Relaxed point defects in Th8GeSi7 (Cm)

Each is one defect in a periodic cell, named by the atoms that it adds and removes. Nearby atoms may have rearranged, and its site needn't be the most stable one. Unless it was free, the lattice is the bulk crystal's, which may come from another functional.

One Th vacancy (Ge3Si21Th23), relaxed in r2SCAN:
47
Lattice="5.9179 4.1713 -7.9543 -5.9262 4.1713 -7.9605 5.9221 12.514 0.0031" pbc="T T T"
Th 0.757 8.404 -14.485
Th 3.704 14.58 -13.361
Th 3.715 18.803 -13.342
Si 6.729 18.835 -12.259
Si 0.595 10.423 -12.167
Si 5.192 12.481 -11.655
Si -0.76 8.382 -11.637
Si 5.176 16.649 -11.628
Th 2.233 8.377 -10.516
Th 2.232 12.491 -10.518
Th 2.225 16.677 -10.532
Th 8.146 16.7 -10.514
Th -0.724 6.273 -9.472
Th 5.18 6.245 -9.411
Th -0.757 10.422 -9.365
Th 5.191 14.572 -9.392
Th 5.191 10.426 -9.349
Si -3.754 6.275 -8.329
Si 2.122 6.258 -8.289
Si 8.089 10.319 -8.255
Si 2.164 10.465 -8.261
Si 2.182 14.581 -8.284
Si 8.098 14.66 -8.25
Si -2.271 8.319 -7.664
Ge -2.214 4.219 -7.635
Si 3.722 4.173 -7.642
Ge 3.752 8.318 -7.619
Si 3.712 12.498 -7.648
Ge 9.709 12.551 -7.609
Th 0.706 4.197 -6.505
Th 0.674 8.336 -6.522
Th 6.703 8.26 -6.48
Th 0.772 12.525 -6.487
Th 6.67 12.491 -6.532
Th 3.636 6.244 -5.38
Th 3.705 10.417 -5.386
Th 3.71 14.592 -5.418
Si 0.76 10.405 -4.263
Si 6.721 10.39 -4.301
Si 6.671 14.591 -4.295
Si 0.692 6.268 -4.244
Si -0.735 4.206 -3.702
Si 5.147 8.32 -3.651
Si 5.186 12.53 -3.692
Th 2.218 4.164 -2.564
Th 2.216 8.324 -2.495
Th 5.214 10.451 -1.448

One Ge vacancy (Ge2Si21Th24), relaxed in r2SCAN:
47
Lattice="5.9179 4.1713 -7.9543 -5.9262 4.1713 -7.9605 5.9221 12.514 0.0031" pbc="T T T"
Th 0.78 8.334 -14.512
Th 3.677 14.587 -13.341
Th 3.688 18.777 -13.35
Si 0.764 10.4 -12.255
Si 6.682 18.788 -12.231
Si -0.732 8.308 -11.65
Si 5.145 12.518 -11.632
Si 5.133 16.675 -11.582
Th 2.231 8.342 -10.517
Th 2.212 12.498 -10.538
Th 2.224 16.689 -10.452
Th 8.137 16.698 -10.502
Th -0.744 6.278 -9.365
Th 5.197 6.262 -9.396
Th -0.743 10.406 -9.415
Th 5.177 10.443 -9.399
Th 5.17 14.568 -9.357
Si 2.171 6.233 -8.273
Si -3.71 6.332 -8.258
Si 8.083 10.381 -8.271
Si 2.153 10.468 -8.276
Si 2.203 14.522 -8.257
Si 8.088 14.634 -8.274
Si 3.773 4.176 -7.653
Si -2.23 8.343 -7.666
Si 3.678 12.514 -7.657
Ge 3.761 8.347 -7.624
Ge 9.693 12.506 -7.633
Th 0.819 4.171 -6.479
Th 0.726 8.338 -6.533
Th 6.669 8.358 -6.484
Th 0.74 12.494 -6.483
Th 6.646 12.521 -6.537
Th 3.697 6.232 -5.389
Th -2.203 6.257 -5.44
Th 3.685 10.45 -5.379
Th 3.718 14.608 -5.426
Si 0.739 6.276 -4.27
Si 0.736 10.418 -4.253
Si 6.674 10.457 -4.267
Si 6.674 14.571 -4.263
Si -0.741 4.183 -3.683
Si 5.159 8.344 -3.666
Si 5.168 12.543 -3.676
Th 2.229 4.18 -2.572
Th 2.215 8.345 -2.536
Th 5.19 10.447 -1.443

One Si vacancy (Ge3Si20Th24), relaxed in r2SCAN:
47
Lattice="5.9179 4.1713 -7.9543 -5.9262 4.1713 -7.9605 5.9221 12.514 0.0031" pbc="T T T"
Th 0.735 8.344 -14.492
Th 3.698 14.578 -13.362
Th 3.698 18.783 -13.351
Si 0.726 10.408 -12.222
Si 6.69 18.772 -12.244
Si -0.746 8.335 -11.655
Si 5.179 16.69 -11.656
Si 5.157 12.512 -11.637
Th 2.19 8.335 -10.476
Th 2.199 12.505 -10.494
Th 2.233 16.678 -10.509
Th 8.157 16.687 -10.52
Th 5.19 6.232 -9.408
Th -0.734 6.277 -9.404
Th -0.833 10.409 -9.435
Th 5.133 10.457 -9.374
Th 5.208 14.612 -9.419
Si 2.191 6.225 -8.26
Si -3.751 6.289 -8.279
Si 8.014 10.378 -8.27
Si 2.215 14.562 -8.267
Si 8.096 14.65 -8.264
Si -2.221 8.323 -7.651
Si 3.718 12.591 -7.652
Ge -2.141 4.172 -7.629
Si 3.722 4.18 -7.649
Ge 3.712 8.306 -7.649
Ge 9.706 12.528 -7.623
Th 0.717 8.311 -6.557
Th 0.761 4.18 -6.487
Th 6.653 8.321 -6.502
Th 0.777 12.538 -6.533
Th 6.665 12.514 -6.53
Th 3.685 6.24 -5.376
Th -2.245 6.268 -5.369
Th 3.703 10.44 -5.427
Th 3.704 14.61 -5.361
Si 0.728 6.296 -4.262
Si 0.788 10.421 -4.328
Si 6.687 10.412 -4.283
Si 6.678 14.586 -4.277
Si 5.165 8.362 -3.68
Si 5.181 12.503 -3.689
Si -0.773 4.192 -3.649
Th 2.217 4.179 -2.556
Th 2.225 8.349 -2.534
Th 5.205 10.439 -1.438
